Relaxed surfaces of Ni4Pb4Bi8Tl (Pm)

Miller indices refer to the conventional cell with roughly a = 10.1 Å, b = 4.0 Å, c = 12.1 Å, beta = 90.0°. A slab's termination, or an adsorbate's site, needn't be the most stable one. Unless it was free, the lattice is the bulk crystal's, which may come from another functional.

A (101) slab (16 Bi, 8 Ni, 8 Pb and 2 Tl atoms), relaxed in r2SCAN with the first 13 atoms held:
34
Lattice="4.0345 0 0 0 15.8934 0 0 0 29.221" pbc="T T F"
Pb 2.017 1.468 11.643
Bi 0 8.268 11.559
Bi 2.017 12.14 11.631
Bi 0 5.089 12.523
Bi 0 14.731 12.625
Pb 2.017 7.272 14.026
Tl 0 2.129 14.109
Pb 0 11.942 15.112
Bi 2.017 4.192 16.313
Bi 2.017 14.103 16.667
Pb 0 1.521 17.234
Bi 0 6.706 17.3
Bi 2.017 10.893 17.539
Pb 0 5.407 7.301
Bi 2.017 13.432 8.455
Bi 2.017 7.517 8.833
Pb 0 10.863 9.253
Bi 0 0.031 9.381
Bi 2.017 4.278 9.616
Ni 0 6.058 9.943
Ni 0 13.356 10.292
Ni 2.017 14.779 10.832
Ni 2.017 6.447 11.387
Ni 0 12.68 17.783
Ni 0 4.114 18.127
Ni 2.017 5.533 18.703
Ni 2.017 13.033 19.235
Bi 2.017 2.902 19.499
Bi 0 14.846 19.516
Pb 2.017 8.083 19.603
Bi 0 11.592 20.343
Bi 0 5.499 20.505
Pb 2.017 13.686 21.867
Tl 0 8.757 22.195

A (101) slab (32 Bi, 16 Ni, 16 Pb and 4 Tl atoms), relaxed in r2SCAN with the first 30 atoms held:
68
Lattice="4.0345 0 0 0 31.7869 0 0 0 30.2249" pbc="T T F"
Pb 2.017 1.468 11.643
Bi 0 8.268 11.559
Bi 2.017 12.14 11.631
Pb 2.017 17.362 11.643
Bi 0 24.161 11.559
Bi 2.017 28.033 11.631
Bi 0 5.089 12.523
Bi 0 20.982 12.523
Bi 0 14.731 12.625
Bi 0 30.624 12.625
Pb 2.017 7.272 14.026
Pb 2.017 23.166 14.026
Tl 0 2.129 14.109
Tl 0 18.023 14.109
Pb 0 11.942 15.112
Pb 0 27.836 15.112
Bi 2.017 4.192 16.313
Bi 2.017 20.085 16.313
Bi 2.017 14.103 16.667
Bi 2.017 29.997 16.667
Pb 0 1.521 17.234
Pb 0 17.414 17.234
Bi 0 6.706 17.3
Bi 0 22.6 17.3
Bi 2.017 10.893 17.539
Bi 2.017 26.786 17.539
Ni 0 12.675 17.794
Ni 0 28.568 17.794
Ni 0 4.087 18.144
Ni 0 19.98 18.144
Pb 0 5.394 7.301
Bi 2.017 13.43 8.458
Bi 2.017 29.312 8.463
Bi 2.017 7.51 8.825
Bi 2.017 23.27 8.864
Pb 0 10.854 9.26
Pb 0 26.733 9.275
Bi 0 0.022 9.375
Bi 0 15.925 9.38
Bi 2.017 20.309 9.527
Bi 2.017 4.272 9.621
Ni 0 6.054 9.939
Ni 0 21.944 10.011
Ni 0 13.356 10.293
Ni 0 29.246 10.297
Ni 2.017 14.781 10.83
Ni 2.017 30.674 10.833
Ni 2.017 6.448 11.377
Ni 2.017 22.338 11.452
Ni 2.017 21.42 18.695
Ni 2.017 5.481 18.772
Ni 2.017 13.038 19.236
Ni 2.017 28.959 19.242
Bi 2.017 2.764 19.544
Bi 0 14.851 19.514
Bi 2.017 18.795 19.519
Bi 0 30.785 19.531
Pb 2.017 8.09 19.578
Pb 2.017 23.986 19.599
Bi 0 11.603 20.349
Bi 0 27.524 20.354
Bi 0 21.404 20.494
Bi 0 5.502 20.581
Pb 2.017 13.708 21.865
Pb 2.017 29.658 21.87
Pb 0 2.664 22.077
Tl 0 8.752 22.183
Tl 0 24.675 22.187

A (10-1) slab (16 Bi, 8 Ni, 8 Pb and 2 Tl atoms), relaxed in r2SCAN with the first 16 atoms held:
34
Lattice="4.0345 0 0 0 15.9829 0 0 0 30.2225" pbc="T T F"
Ni 2.017 10.744 11.41
Bi 2.017 4.869 11.709
Bi 0 8.959 11.663
Bi 0 12.327 12.355
Pb 2.017 15.65 12.375
Bi 0 2.264 12.951
Pb 2.017 10.361 14.096
Pb 0 4.855 15.068
Tl 0 8.038 15.154
Bi 2.017 12.781 16.524
Bi 2.017 2.83 16.782
Pb 0 15.347 17.16
Bi 2.017 6.203 17.551
Ni 0 4.38 17.749
Bi 0 10.089 17.812
Ni 0 12.822 18.324
Pb 0 11.63 7.322
Bi 2.017 3.303 8.706
Bi 2.017 9.557 8.91
Pb 0 5.938 9.321
Bi 2.017 12.885 9.628
Bi 0 0.806 9.907
Ni 0 11.076 9.949
Ni 0 3.501 10.521
Ni 2.017 2.137 11.172
Ni 2.017 11.471 18.96
Ni 2.017 3.984 19.23
Bi 0 2.182 19.469
Bi 2.017 14.187 19.58
Pb 2.017 9.047 20.201
Bi 0 5.489 20.258
Bi 0 11.696 20.791
Pb 2.017 3.301 21.858
Tl 0 0.22 22.094

A (001) slab (8 Bi, 4 Ni, 4 Pb and 1 Tl atoms), relaxed in r2SCAN with the first 7 atoms held:
17
Lattice="4.0345 0 0 0 10.3009 0 0 0 24.8824" pbc="T T F"
Bi 2.017 0.587 10.248
Pb 2.017 5.869 10.757
Bi 0 3.313 11.46
Bi 0 8.01 13.297
Pb 2.017 0.309 13.664
Bi 2.017 5.636 14.586
Tl 0 2.621 14.745
Bi 2.017 2.094 7.249
Pb 0 9.813 7.912
Bi 0 4.591 8.351
Ni 0 1.959 9.086
Ni 2.017 3.332 9.705
Ni 2.017 8.326 15.097
Ni 0 6.994 15.814
Bi 0 9.664 16.307
Pb 0 4.723 17.215
Bi 2.017 7.299 17.643

A (102) slab (16 Bi, 8 Ni, 8 Pb and 2 Tl atoms), relaxed in r2SCAN with the first 14 atoms held:
34
Lattice="4.0345 0 0 0 23.8642 0 0 0 27.0328" pbc="T T F"
Bi 0 16.364 11.896
Ni 2.017 14.59 12.314
Bi 2.017 5.224 12.48
Bi 0 7.924 12.58
Bi 0 13.682 13.856
Pb 0 21.006 14.036
Pb 0 3.008 14.231
Ni 0 5.73 14.242
Pb 2.017 9.974 14.221
Ni 2.017 7.262 14.302
Pb 2.017 16.239 14.553
Bi 2.017 23.56 14.79
Bi 2.017 5.041 15.934
Bi 0 7.815 16.017
Bi 2.017 20.1 7.152
Bi 0 22.738 7.169
Pb 2.017 0.967 8.774
Pb 0 12.221 8.827
Pb 0 17.975 8.789
Ni 0 20.667 8.917
Ni 2.017 22.162 8.94
Bi 2.017 14.712 9.561
Bi 2.017 19.936 10.572
Bi 0 22.855 10.606
Tl 0 2.59 10.943
Ni 0 13.729 11.101
Bi 2.017 11.949 11.389
Ni 0 22.519 16.267
Tl 0 11.507 16.433
Bi 2.017 20.715 16.68
Bi 0 1.246 17.258
Ni 2.017 23.316 17.516
Bi 0 22.185 18.989
Pb 2.017 0.814 19.829

A (101) slab (16 Bi, 8 Ni, 8 Pb and 2 Tl atoms), relaxed in r2SCAN with the first 17 atoms held:
34
Lattice="4.0345 0 0 0 15.8934 0 0 0 29.221" pbc="T T F"
Pb 0 5.403 6.045
Bi 2.017 13.428 7.202
Bi 2.017 7.516 7.572
Pb 0 10.86 8.003
Bi 0 0.029 8.129
Bi 2.017 4.277 8.363
Ni 0 6.057 8.686
Ni 0 13.353 9.04
Ni 2.017 14.775 9.573
Ni 2.017 6.455 10.118
Bi 0 8.268 10.309
Pb 2.017 1.468 10.393
Bi 2.017 12.14 10.381
Bi 0 5.089 11.273
Bi 0 14.731 11.375
Pb 2.017 7.272 12.776
Tl 0 2.129 12.859
Pb 0 11.581 13.561
Bi 2.017 4.066 15.115
Bi 2.017 13.705 15.207
Bi 2.017 10.433 15.937
Pb 0 1.412 16.033
Bi 0 6.587 16.097
Ni 0 12.219 16.244
Ni 0 3.996 16.934
Ni 2.017 5.406 17.504
Ni 2.017 12.572 17.702
Bi 0 14.402 17.985
Bi 2.017 2.764 18.288
Pb 2.017 7.938 18.4
Bi 0 11.157 18.799
Bi 0 5.368 19.311
Pb 2.017 13.231 20.337
Tl 0 8.629 20.999

A (101) slab with H added as an adsorbate (32 Bi, 1 H, 16 Ni, 16 Pb and 4 Tl atoms), relaxed in r2SCAN with the first 34 atoms held:
69
Lattice="8.069 0 0 0 15.8934 0 0 0 29.221" pbc="T T F"
Pb 0 5.403 6.045
Pb 4.035 5.403 6.045
Bi 2.017 13.428 7.202
Bi 6.052 13.428 7.202
Bi 2.017 7.516 7.572
Bi 6.052 7.516 7.572
Pb 0 10.86 8.003
Pb 4.035 10.86 8.003
Bi 0 0.029 8.129
Bi 4.035 0.029 8.129
Bi 2.017 4.277 8.363
Bi 6.052 4.277 8.363
Ni 0 6.057 8.686
Ni 4.035 6.057 8.686
Ni 0 13.353 9.04
Ni 4.035 13.353 9.04
Ni 2.017 14.775 9.573
Ni 6.052 14.775 9.573
Ni 2.017 6.455 10.118
Ni 6.052 6.455 10.118
Bi 0 8.268 10.309
Bi 4.035 8.268 10.309
Pb 2.017 1.468 10.393
Pb 6.052 1.468 10.393
Bi 2.017 12.14 10.381
Bi 6.052 12.14 10.381
Bi 0 5.089 11.273
Bi 4.035 5.089 11.273
Bi 0 14.731 11.375
Bi 4.035 14.731 11.375
Pb 2.017 7.272 12.776
Pb 6.052 7.272 12.776
Tl 0 2.129 12.859
Tl 4.035 2.129 12.859
Pb 0.014 11.638 13.542
Pb 4.021 11.638 13.542
Bi 2.013 4.014 15.159
Bi 6.048 4.013 15.155
Bi 2.017 13.747 15.234
Bi 6.051 13.743 15.235
Bi 2.017 10.438 15.881
Bi 6.051 10.445 15.874
Pb 4.026 1.386 16.057
Pb 8.066 1.386 16.056
Bi 4.029 6.572 16.142
Bi 8.066 6.571 16.142
Ni 0.001 12.231 16.221
Ni 4.032 12.231 16.221
Ni 4.03 3.962 16.971
Ni 8.066 3.961 16.972
Ni 2.013 5.366 17.543
Ni 6.047 5.359 17.528
Ni 2.017 12.533 17.693
Ni 6.052 12.541 17.688
Bi 0.002 14.347 18.039
Bi 4.033 14.347 18.039
Bi 2.013 2.742 18.336
Bi 6.047 2.74 18.336
Pb 2.014 7.884 18.445
Pb 6.047 7.886 18.432
Bi 4.042 11.061 18.724
Bi 8.061 11.06 18.724
Bi 4.04 5.342 19.349
Bi 8.054 5.343 19.348
Pb 2.015 13.081 20.345
Pb 6.052 13.097 20.341
Tl 3.97 8.749 21.265
Tl 0.045 8.751 21.265
H 6.042 8.672 21.457

A (101) slab with H added as an adsorbate (32 Bi, 1 H, 16 Ni, 16 Pb and 4 Tl atoms), relaxed in r2SCAN with the first 34 atoms held:
69
Lattice="8.069 0 0 0 15.8934 0 0 0 29.221" pbc="T T F"
Pb 0 5.403 6.045
Pb 4.035 5.403 6.045
Bi 2.017 13.428 7.202
Bi 6.052 13.428 7.202
Bi 2.017 7.516 7.572
Bi 6.052 7.516 7.572
Pb 0 10.86 8.003
Pb 4.035 10.86 8.003
Bi 0 0.029 8.129
Bi 4.035 0.029 8.129
Bi 2.017 4.277 8.363
Bi 6.052 4.277 8.363
Ni 0 6.057 8.686
Ni 4.035 6.057 8.686
Ni 0 13.353 9.04
Ni 4.035 13.353 9.04
Ni 2.017 14.775 9.573
Ni 6.052 14.775 9.573
Ni 2.017 6.455 10.118
Ni 6.052 6.455 10.118
Bi 0 8.268 10.309
Bi 4.035 8.268 10.309
Pb 2.017 1.468 10.393
Pb 6.052 1.468 10.393
Bi 2.017 12.14 10.381
Bi 6.052 12.14 10.381
Bi 0 5.089 11.273
Bi 4.035 5.089 11.273
Bi 0 14.731 11.375
Bi 4.035 14.731 11.375
Pb 2.017 7.272 12.776
Pb 6.052 7.272 12.776
Tl 0 2.129 12.859
Tl 4.035 2.129 12.859
Pb 0.027 11.335 13.349
Pb 4.017 11.336 13.349
Bi 2.024 13.365 15.143
Bi 6.058 13.379 15.164
Bi 2.02 3.748 15.369
Bi 6.053 3.745 15.364
Bi 2.025 9.987 15.61
Bi 6.058 9.998 15.586
Pb 0.001 1.02 15.975
Pb 4.035 1.018 15.975
Ni 0.005 11.793 16.019
Ni 4.043 11.791 16.021
Bi 4.038 6.19 16.655
Bi 8.067 6.19 16.652
Ni 0.003 3.482 17.166
Ni 4.034 3.482 17.166
Ni 2.023 11.999 17.541
Ni 6.058 11.998 17.517
Ni 2.018 4.814 17.893
Ni 6.054 4.806 17.881
Bi 0.004 13.78 17.925
Bi 4.042 13.78 17.923
Bi 4.053 10.383 18.349
Bi 8.064 10.383 18.344
Bi 2.019 2.111 18.374
Bi 6.053 2.11 18.375
Pb 2.012 7.166 19.12
Pb 6.057 7.162 19.11
Bi 4.039 4.568 19.686
Bi 8.066 4.564 19.687
Pb 2.02 12.253 20.24
Pb 6.063 12.305 20.19
H 1.99 10.074 21.243
Tl 3.985 9.218 21.454
Tl 8.043 9.267 21.46

A (101) slab with H added as an adsorbate (32 Bi, 1 H, 16 Ni, 16 Pb and 4 Tl atoms), relaxed in r2SCAN with the first 34 atoms held:
69
Lattice="8.069 0 0 0 15.8934 0 0 0 29.221" pbc="T T F"
Pb 0 5.403 6.045
Pb 4.035 5.403 6.045
Bi 2.017 13.428 7.202
Bi 6.052 13.428 7.202
Bi 2.017 7.516 7.572
Bi 6.052 7.516 7.572
Pb 0 10.86 8.003
Pb 4.035 10.86 8.003
Bi 0 0.029 8.129
Bi 4.035 0.029 8.129
Bi 2.017 4.277 8.363
Bi 6.052 4.277 8.363
Ni 0 6.057 8.686
Ni 4.035 6.057 8.686
Ni 0 13.353 9.04
Ni 4.035 13.353 9.04
Ni 2.017 14.775 9.573
Ni 6.052 14.775 9.573
Ni 2.017 6.455 10.118
Ni 6.052 6.455 10.118
Bi 0 8.268 10.309
Bi 4.035 8.268 10.309
Pb 2.017 1.468 10.393
Pb 6.052 1.468 10.393
Bi 2.017 12.14 10.381
Bi 6.052 12.14 10.381
Bi 0 5.089 11.273
Bi 4.035 5.089 11.273
Bi 0 14.731 11.375
Bi 4.035 14.731 11.375
Pb 2.017 7.272 12.776
Pb 6.052 7.272 12.776
Tl 0 2.129 12.859
Tl 4.035 2.129 12.859
Pb 4.067 11.638 13.599
Pb 8.003 11.638 13.6
Bi 6.042 3.928 15.191
Bi 2.008 4.011 15.219
Bi 1.999 13.736 15.243
Bi 6.034 13.748 15.266
Bi 2 10.458 15.912
Pb 0.075 1.315 16.007
Pb 3.938 1.315 16.007
Bi 6.034 10.428 16.006
Bi 4.013 6.454 16.208
Bi 8.068 6.453 16.208
Ni 4.019 12.238 16.276
Ni 8.049 12.238 16.276
Ni 0.009 3.853 17.034
Ni 4.006 3.853 17.035
Ni 6.04 5.259 17.543
Ni 1.999 12.576 17.729
Ni 6.033 12.58 17.74
Ni 2.007 5.273 17.779
Bi 4.014 14.404 18.04
Bi 8.052 14.404 18.041
Pb 2.001 8.06 18.226
Bi 6.043 2.559 18.32
Bi 2.007 2.562 18.356
Pb 6.036 7.789 18.494
Bi 4.017 11.138 18.816
Bi 8.049 11.138 18.816
H 2.026 5.919 19.151
Bi 4.19 5.066 19.441
Bi 7.899 5.077 19.436
Pb 1.999 13.205 20.372
Pb 6.033 13.205 20.376
Tl 3.874 8.547 20.949
Tl 0.128 8.549 20.951

A (101) slab (32 Bi, 16 Ni, 16 Pb and 4 Tl atoms), relaxed in r2SCAN with the first 34 atoms held:
68
Lattice="8.069 0 0 0 15.8934 0 0 0 29.221" pbc="T T F"
Pb 0 5.403 6.045
Pb 4.035 5.403 6.045
Bi 2.017 13.428 7.202
Bi 6.052 13.428 7.202
Bi 2.017 7.516 7.572
Bi 6.052 7.516 7.572
Pb 0 10.86 8.003
Pb 4.035 10.86 8.003
Bi 0 0.029 8.129
Bi 4.035 0.029 8.129
Bi 2.017 4.277 8.363
Bi 6.052 4.277 8.363
Ni 0 6.057 8.686
Ni 4.035 6.057 8.686
Ni 0 13.353 9.04
Ni 4.035 13.353 9.04
Ni 2.017 14.775 9.573
Ni 6.052 14.775 9.573
Ni 2.017 6.455 10.118
Ni 6.052 6.455 10.118
Bi 0 8.268 10.309
Bi 4.035 8.268 10.309
Pb 2.017 1.468 10.393
Pb 6.052 1.468 10.393
Bi 2.017 12.14 10.381
Bi 6.052 12.14 10.381
Bi 0 5.089 11.273
Bi 4.035 5.089 11.273
Bi 0 14.731 11.375
Bi 4.035 14.731 11.375
Pb 2.017 7.272 12.776
Pb 6.052 7.272 12.776
Tl 0 2.129 12.859
Tl 4.035 2.129 12.859
Pb 0 11.554 13.336
Pb 4.035 11.554 13.336
Bi 2.017 13.52 15.222
Bi 6.052 13.52 15.222
Bi 2.018 3.75 15.371
Bi 6.052 3.749 15.37
Bi 2.017 10.125 15.523
Bi 6.052 10.126 15.523
Pb 0 1.06 16.043
Pb 4.035 1.059 16.043
Ni 0 11.916 16.016
Ni 4.035 11.915 16.017
Bi 0.001 6.21 16.552
Bi 4.035 6.209 16.553
Ni 0 3.544 17.179
Ni 4.035 3.544 17.179
Ni 2.017 12.052 17.523
Ni 6.052 12.052 17.524
Ni 2.017 4.893 17.86
Ni 6.053 4.893 17.86
Bi 0.001 13.78 18.061
Bi 4.034 13.779 18.062
Bi 0 10.404 18.28
Bi 4.035 10.404 18.28
Bi 2.018 2.208 18.421
Bi 6.052 2.208 18.421
Pb 2.015 7.305 18.978
Pb 6.054 7.305 18.978
Bi 0.001 4.728 19.662
Bi 4.035 4.729 19.661
Pb 2.017 12.18 20.233
Pb 6.053 12.182 20.232
Tl 4.036 9.201 21.304
Tl 8.067 9.207 21.307

A (10-1) slab (16 Bi, 8 Ni, 8 Pb and 2 Tl atoms), relaxed in r2SCAN with the first 20 atoms held:
34
Lattice="4.0345 0 0 0 15.9829 0 0 0 30.2225" pbc="T T F"
Ni 0 3.523 10.486
Ni 2.017 2.154 11.132
Ni 2.017 10.744 11.41
Bi 2.017 4.869 11.709
Bi 0 8.959 11.663
Bi 0 12.327 12.355
Pb 2.017 15.65 12.375
Bi 0 2.264 12.951
Pb 2.017 10.361 14.096
Pb 0 4.855 15.068
Tl 0 8.038 15.154
Bi 2.017 12.781 16.524
Bi 2.017 2.83 16.782
Pb 0 15.347 17.16
Bi 2.017 6.203 17.551
Ni 0 4.38 17.749
Bi 0 10.089 17.812
Ni 0 12.822 18.324
Ni 2.017 11.453 18.97
Ni 2.017 4.061 19.248
Pb 0 11.632 7.322
Bi 2.017 3.325 8.679
Bi 2.017 9.559 8.909
Pb 0 5.962 9.318
Bi 2.017 12.886 9.629
Bi 0 0.817 9.896
Ni 0 11.078 9.949
Bi 0 2.235 19.483
Bi 2.017 14.181 19.581
Pb 2.017 9.039 20.207
Bi 0 5.544 20.267
Bi 0 11.694 20.795
Pb 2.017 3.355 21.869
Tl 0 0.255 22.08

A (10-1) slab (16 Bi, 8 Ni, 8 Pb and 2 Tl atoms), relaxed in r2SCAN with the first 18 atoms held:
34
Lattice="4.0345 0 0 0 15.9829 0 0 0 30.2225" pbc="T T F"
Pb 0 11.632 6.072
Bi 2.017 3.325 7.429
Bi 2.017 9.559 7.659
Pb 0 5.962 8.068
Bi 2.017 12.886 8.379
Bi 0 0.817 8.646
Ni 0 11.078 8.699
Ni 0 3.523 9.236
Ni 2.017 2.154 9.882
Ni 2.017 10.744 10.16
Bi 0 8.959 10.413
Bi 2.017 4.869 10.459
Bi 0 12.327 11.105
Pb 2.017 15.65 11.125
Bi 0 2.264 11.701
Pb 2.017 10.361 12.846
Pb 0 4.855 13.818
Tl 0 8.038 13.904
Bi 2.017 13.063 14.742
Pb 0 15.628 15.024
Bi 2.017 2.828 15.368
Bi 0 10.491 16.363
Ni 0 4.255 16.498
Bi 2.017 6.065 16.484
Ni 0 13.284 16.522
Ni 2.017 12.003 17.328
Bi 2.017 14.729 17.636
Ni 2.017 3.762 17.95
Bi 0 1.976 18.089
Pb 2.017 9.717 18.801
Bi 0 5.228 19.064
Bi 0 12.424 19.124
Pb 2.017 2.94 20.535
Tl 0 15.864 20.697

A (10-1) slab (16 Bi, 8 Ni, 8 Pb and 2 Tl atoms), relaxed in r2SCAN with the first 18 atoms held:
34
Lattice="4.0345 0 0 0 15.9829 0 0 0 30.2225" pbc="T T F"
Tl 0 0.255 6.892
Pb 2.017 3.355 7.103
Bi 0 11.694 8.178
Bi 0 5.544 8.705
Pb 2.017 9.039 8.765
Bi 2.017 14.181 9.391
Bi 0 2.235 9.49
Ni 2.017 4.061 9.724
Ni 2.017 11.453 10.003
Ni 0 12.822 10.649
Ni 0 4.38 11.224
Bi 0 10.089 11.16
Bi 2.017 6.203 11.421
Pb 0 15.347 11.813
Bi 2.017 2.83 12.191
Bi 2.017 12.781 12.448
Tl 0 8.038 13.818
Pb 0 4.855 13.904
Pb 2.017 10.366 15.152
Bi 0 1.648 15.454
Pb 2.017 15.05 15.877
Bi 2.017 4.182 16.964
Ni 2.017 1.421 17.238
Bi 0 12 17.204
Bi 0 8.591 17.299
Ni 2.017 10.289 17.892
Ni 0 2.715 18.007
Bi 0 0.002 18.426
Pb 0 5.055 19.404
Ni 0 10.341 19.38
Bi 2.017 2.388 19.811
Bi 2.017 12.06 20.007
Bi 2.017 8.663 20.124
Pb 0 10.427 22.056

A (10-1) slab with H added as an adsorbate (32 Bi, 1 H, 16 Ni, 16 Pb and 4 Tl atoms), relaxed in r2SCAN with the first 36 atoms held:
69
Lattice="8.069 0 0 0 15.9829 0 0 0 30.2225" pbc="T T F"
Pb 0 11.632 6.072
Pb 4.035 11.632 6.072
Bi 2.017 3.325 7.429
Bi 6.052 3.325 7.429
Bi 2.017 9.559 7.659
Bi 6.052 9.559 7.659
Pb 0 5.962 8.068
Pb 4.035 5.962 8.068
Bi 2.017 12.886 8.379
Bi 6.052 12.886 8.379
Bi 0 0.817 8.646
Bi 4.035 0.817 8.646
Ni 0 11.078 8.699
Ni 4.035 11.078 8.699
Ni 0 3.523 9.236
Ni 4.035 3.523 9.236
Ni 2.017 2.154 9.882
Ni 6.052 2.154 9.882
Ni 2.017 10.744 10.16
Ni 6.052 10.744 10.16
Bi 0 8.959 10.413
Bi 4.035 8.959 10.413
Bi 2.017 4.869 10.459
Bi 6.052 4.869 10.459
Bi 0 12.327 11.105
Bi 4.035 12.327 11.105
Pb 2.017 15.65 11.125
Pb 6.052 15.65 11.125
Bi 0 2.264 11.701
Bi 4.035 2.264 11.701
Pb 2.017 10.361 12.846
Pb 6.052 10.361 12.846
Pb 0 4.855 13.818
Pb 4.035 4.855 13.818
Tl 0 8.038 13.904
Tl 4.035 8.038 13.904
Bi 2.063 13.066 14.761
Bi 6.098 13.058 14.768
Pb 0.041 15.64 15.058
Pb 4.077 15.639 15.057
Bi 2.025 2.823 15.422
Bi 6.059 2.827 15.412
Bi 2.026 6.091 16.408
Bi 6.059 6.116 16.444
Bi 0.045 10.499 16.371
Bi 4.082 10.5 16.368
Ni 0.005 4.289 16.5
Ni 4.047 4.288 16.5
Ni 0.047 13.293 16.54
Ni 4.079 13.293 16.539
Ni 2.063 12.004 17.342
Ni 6.098 12.007 17.354
Bi 6.097 14.734 17.641
Bi 2.063 14.735 17.66
Ni 2.027 3.834 17.994
Ni 6.062 3.843 17.963
Bi 0.002 2.067 18.136
Bi 4.054 2.068 18.139
Pb 2.067 9.699 18.798
Pb 6.095 9.705 18.805
Bi 0 5.38 19.004
Bi 4.054 5.381 19.002
Bi 0.053 12.413 19.136
Bi 4.073 12.413 19.136
H 2.009 0.745 20.646
Pb 2.024 3.056 20.593
Pb 6.066 3.136 20.561
Tl 4.058 15.856 20.74
Tl 8.041 15.861 20.747

A (10-1) slab with H added as an adsorbate (32 Bi, 1 H, 16 Ni, 16 Pb and 4 Tl atoms), relaxed in r2SCAN with the first 36 atoms held:
69
Lattice="8.069 0 0 0 15.9829 0 0 0 30.2225" pbc="T T F"
Pb 0 11.632 6.072
Pb 4.035 11.632 6.072
Bi 2.017 3.325 7.429
Bi 6.052 3.325 7.429
Bi 2.017 9.559 7.659
Bi 6.052 9.559 7.659
Pb 0 5.962 8.068
Pb 4.035 5.962 8.068
Bi 2.017 12.886 8.379
Bi 6.052 12.886 8.379
Bi 0 0.817 8.646
Bi 4.035 0.817 8.646
Ni 0 11.078 8.699
Ni 4.035 11.078 8.699
Ni 0 3.523 9.236
Ni 4.035 3.523 9.236
Ni 2.017 2.154 9.882
Ni 6.052 2.154 9.882
Ni 2.017 10.744 10.16
Ni 6.052 10.744 10.16
Bi 0 8.959 10.413
Bi 4.035 8.959 10.413
Bi 2.017 4.869 10.459
Bi 6.052 4.869 10.459
Bi 0 12.327 11.105
Bi 4.035 12.327 11.105
Pb 2.017 15.65 11.125
Pb 6.052 15.65 11.125
Bi 0 2.264 11.701
Bi 4.035 2.264 11.701
Pb 2.017 10.361 12.846
Pb 6.052 10.361 12.846
Pb 0 4.855 13.818
Pb 4.035 4.855 13.818
Tl 0 8.038 13.904
Tl 4.035 8.038 13.904
Bi 6.055 13.054 14.832
Bi 2.02 12.926 14.885
Pb 0.114 15.542 15.085
Pb 3.919 15.543 15.083
Bi 2.018 2.813 15.379
Bi 6.053 2.8 15.387
Bi 2.018 6.087 16.439
Bi 4.052 10.425 16.433
Bi 8.057 10.425 16.436
Ni 4.04 4.272 16.485
Ni 8.065 4.272 16.485
Bi 6.053 6.086 16.462
Ni 0.033 13.219 16.64
Ni 4.008 13.219 16.639
Ni 6.054 11.952 17.359
Ni 2.019 11.887 17.645
Bi 2.02 14.7 17.734
Bi 6.055 14.715 17.714
Ni 2.018 3.796 17.938
Ni 6.052 3.787 17.944
Bi 0.006 2.003 18.078
Bi 4.03 2.002 18.079
Pb 2.024 9.211 18.616
Pb 6.055 9.688 18.894
Bi 4.041 5.26 19.044
Bi 8.062 5.261 19.044
H 2.022 11.338 19.081
Bi 4.192 12.493 19.23
Bi 7.914 12.493 19.232
Pb 2.014 3.003 20.532
Pb 6.05 2.969 20.527
Tl 0.013 15.914 20.722
Tl 3.919 15.914 20.723
